Relaxed surfaces of TaHfPd6 (P4/mmm)

Miller indices refer to the conventional cell with roughly a = 3.9 Å, c = 8.1 Å. A slab's termination, or an adsorbate's site, needn't be the most stable one. Unless it was free, the lattice is the bulk crystal's, which may come from another functional.

A (112) slab (5 Hf, 30 Pd and 5 Ta atoms), relaxed in r2SCAN:
40
Lattice="5.561 0 0 0 9.7731 0 0 0 24.2088" pbc="T T F"
Pd 1.375 0.866 7.532
Pd 4.186 0.866 7.532
Pd 0 3.314 7.478
Pd 0 8.187 7.492
Pd 1.369 5.846 7.57
Pd 4.192 5.846 7.57
Hf 2.781 3.305 7.661
Ta 2.781 8.243 7.754
Hf 0 1.748 9.771
Pd 2.781 1.705 9.811
Pd 1.39 4.201 9.849
Pd 4.171 4.201 9.849
Ta 0 6.621 9.757
Pd 2.781 6.588 9.802
Pd 1.38 8.998 9.819
Pd 4.181 8.998 9.819
Pd 0 0.14 12.104
Hf 2.781 0.14 12.104
Pd 1.386 2.634 12.131
Pd 4.175 2.634 12.131
Pd 0 5.027 12.104
Ta 2.781 5.027 12.104
Pd 1.386 7.42 12.078
Pd 4.175 7.42 12.078
Pd 1.38 1.055 14.39
Pd 4.181 1.055 14.39
Pd 2.781 3.466 14.407
Pd 1.39 5.853 14.36
Pd 4.171 5.853 14.36
Hf 0 8.306 14.438
Pd 2.781 8.349 14.398
Ta 0 3.433 14.452
Ta 2.781 1.811 16.454
Hf 2.781 6.749 16.548
Pd 1.369 4.208 16.639
Pd 4.192 4.208 16.639
Pd 0 1.867 16.716
Pd 0 6.739 16.731
Pd 1.375 9.187 16.676
Pd 4.186 9.187 16.676

A (001) slab (2 Hf, 12 Pd and 2 Ta atoms), relaxed in r2SCAN with the first 8 atoms held:
16
Lattice="3.9322 0 0 0 3.9322 0 0 0 29.0091" pbc="T T F"
Pd 1.966 0 11.408
Pd 0 1.966 11.408
Pd 0 0 13.472
Hf 1.966 1.966 13.472
Pd 1.966 0 15.537
Pd 0 1.966 15.537
Ta 0 0 17.491
Pd 1.966 1.966 17.491
Pd 1.966 0 7.596
Pd 0 1.966 7.596
Pd 1.966 1.966 9.414
Ta 0 0 9.471
Pd 1.966 0 19.486
Pd 0 1.966 19.486
Hf 1.966 1.966 21.429
Pd 0 0 21.556

A (113) slab (12 Hf, 72 Pd and 12 Ta atoms), relaxed in r2SCAN:
96
Lattice="5.561 0 0 0 23.1664 0 0 0 26.5752" pbc="T T F"
Pd 2.781 0.86 7.587
Hf 0 1.012 7.775
Pd 1.415 3.308 8.046
Pd 4.146 3.308 8.046
Pd 1.4 14.963 8.065
Pd 4.161 14.963 8.065
Pd 0 17.206 8.398
Pd 2.781 5.599 8.465
Ta 0 5.603 8.725
Ta 2.781 17.176 8.709
Pd 1.366 19.568 8.924
Pd 4.195 19.568 8.924
Pd 1.405 7.969 8.963
Pd 4.156 7.969 8.963
Pd 0 21.984 9.18
Pd 2.781 10.359 9.385
Hf 2.781 21.932 9.4
Hf 0 10.327 9.558
Pd 1.41 12.781 9.936
Pd 4.151 12.781 9.936
Pd 1.399 1.199 9.994
Pd 4.162 1.199 9.994
Ta 0 15.159 10.301
Pd 0 3.553 10.398
Ta 2.781 3.631 10.378
Pd 2.781 15.097 10.384
Pd 1.399 5.92 10.897
Pd 4.162 5.92 10.897
Pd 1.375 17.492 10.853
Pd 4.186 17.492 10.853
Hf 2.781 8.404 11.334
Pd 2.781 19.92 11.308
Hf 0 19.97 11.312
Pd 0 8.348 11.368
Pd 1.392 22.358 11.829
Pd 4.169 22.358 11.829
Pd 1.391 10.792 11.9
Pd 4.17 10.792 11.9
Pd 0 13.139 12.27
Ta 2.781 13.147 12.32
Ta 0 1.569 12.389
Pd 2.781 1.57 12.359
Pd 1.394 3.92 12.8
Pd 4.167 3.92 12.8
Pd 1.384 15.503 12.76
Pd 4.177 15.503 12.76
Hf 0 6.365 13.323
Pd 2.781 6.365 13.31
Pd 0 17.942 13.265
Hf 2.781 17.942 13.252
Pd 1.396 8.804 13.816
Pd 4.165 8.804 13.816
Pd 1.386 20.387 13.775
Pd 4.175 20.387 13.775
Pd 0 22.737 14.217
Ta 2.781 22.738 14.187
Ta 0 11.159 14.255
Pd 2.781 11.168 14.306
Pd 1.388 1.948 14.746
Pd 4.173 1.948 14.746
Pd 1.39 13.515 14.676
Pd 4.171 13.515 14.676
Hf 0 15.903 15.242
Pd 2.781 15.959 15.207
Hf 2.781 4.337 15.263
Pd 0 4.387 15.268
Pd 1.406 6.815 15.722
Pd 4.155 6.815 15.722
Pd 1.382 18.387 15.678
Pd 4.179 18.387 15.678
Pd 0 9.21 16.192
Ta 0 20.676 16.197
Pd 2.781 20.754 16.177
Ta 2.781 9.148 16.274
Pd 1.371 11.526 16.64
Pd 4.19 11.526 16.64
Pd 1.382 23.108 16.581
Pd 4.179 23.108 16.581
Hf 2.781 13.98 17.017
Hf 0 2.374 17.175
Pd 0 13.948 17.19
Pd 2.781 2.323 17.395
Pd 1.375 16.338 17.612
Pd 4.186 16.338 17.612
Pd 1.414 4.739 17.652
Pd 4.147 4.739 17.652
Ta 2.781 18.704 17.85
Ta 0 7.13 17.866
Pd 0 18.708 18.11
Pd 2.781 7.101 18.178
Pd 1.38 9.344 18.51
Pd 4.181 9.344 18.51
Pd 1.365 20.998 18.529
Pd 4.196 20.998 18.529
Hf 2.781 0.129 18.801
Pd 0 0.281 18.988

A (111) slab (8 Hf, 48 Pd and 8 Ta atoms), relaxed in r2SCAN:
64
Lattice="5.561 0 0 0 17.0083 0 0 0 25.5108" pbc="T T F"
Pd 2.781 2.826 7.537
Hf 0 2.783 7.732
Pd 1.404 0.512 8.195
Pd 4.157 0.512 8.195
Pd 1.409 8.902 8.23
Pd 4.152 8.902 8.23
Pd 0 6.638 8.761
Pd 2.781 15.188 8.785
Ta 2.781 6.707 9.015
Ta 0 15.291 9.041
Pd 1.394 4.389 9.41
Pd 4.167 4.389 9.41
Pd 1.401 12.961 9.446
Pd 4.16 12.961 9.446
Pd 2.781 10.554 9.99
Hf 2.781 1.996 10.111
Pd 0 1.951 10.186
Hf 0 10.501 10.153
Pd 1.381 8.073 10.793
Pd 4.18 8.073 10.793
Pd 1.399 16.577 10.842
Pd 4.162 16.577 10.842
Ta 2.781 14.263 11.348
Ta 0 5.757 11.358
Pd 0 14.253 11.447
Pd 2.781 5.758 11.453
Pd 1.392 3.474 12.119
Pd 4.169 3.474 12.119
Pd 1.39 11.98 12.079
Pd 4.171 11.98 12.079
Hf 2.781 9.613 12.645
Pd 0 9.578 12.729
Pd 2.781 1.067 12.782
Hf 0 1.032 12.866
Pd 1.388 7.171 13.392
Pd 4.173 7.171 13.392
Pd 1.39 15.673 13.432
Pd 4.171 15.673 13.432
Pd 0 4.887 14.058
Pd 2.781 13.399 14.064
Ta 2.781 4.888 14.153
Ta 0 13.39 14.163
Pd 1.399 2.572 14.718
Pd 4.162 2.572 14.718
Pd 1.381 11.076 14.668
Pd 4.18 11.076 14.668
Pd 2.781 8.694 15.324
Hf 2.781 0.144 15.358
Hf 0 8.648 15.4
Pd 0 0.09 15.52
Pd 1.386 6.255 16.101
Pd 4.175 6.255 16.101
Pd 1.38 14.692 16.065
Pd 4.181 14.692 16.065
Ta 0 3.937 16.496
Ta 2.781 12.362 16.47
Pd 2.781 4.006 16.749
Pd 0 12.465 16.726
Pd 1.371 1.743 17.281
Pd 4.19 1.743 17.281
Pd 1.377 10.132 17.316
Pd 4.184 10.132 17.316
Hf 2.781 7.861 17.778
Pd 0 7.818 17.973
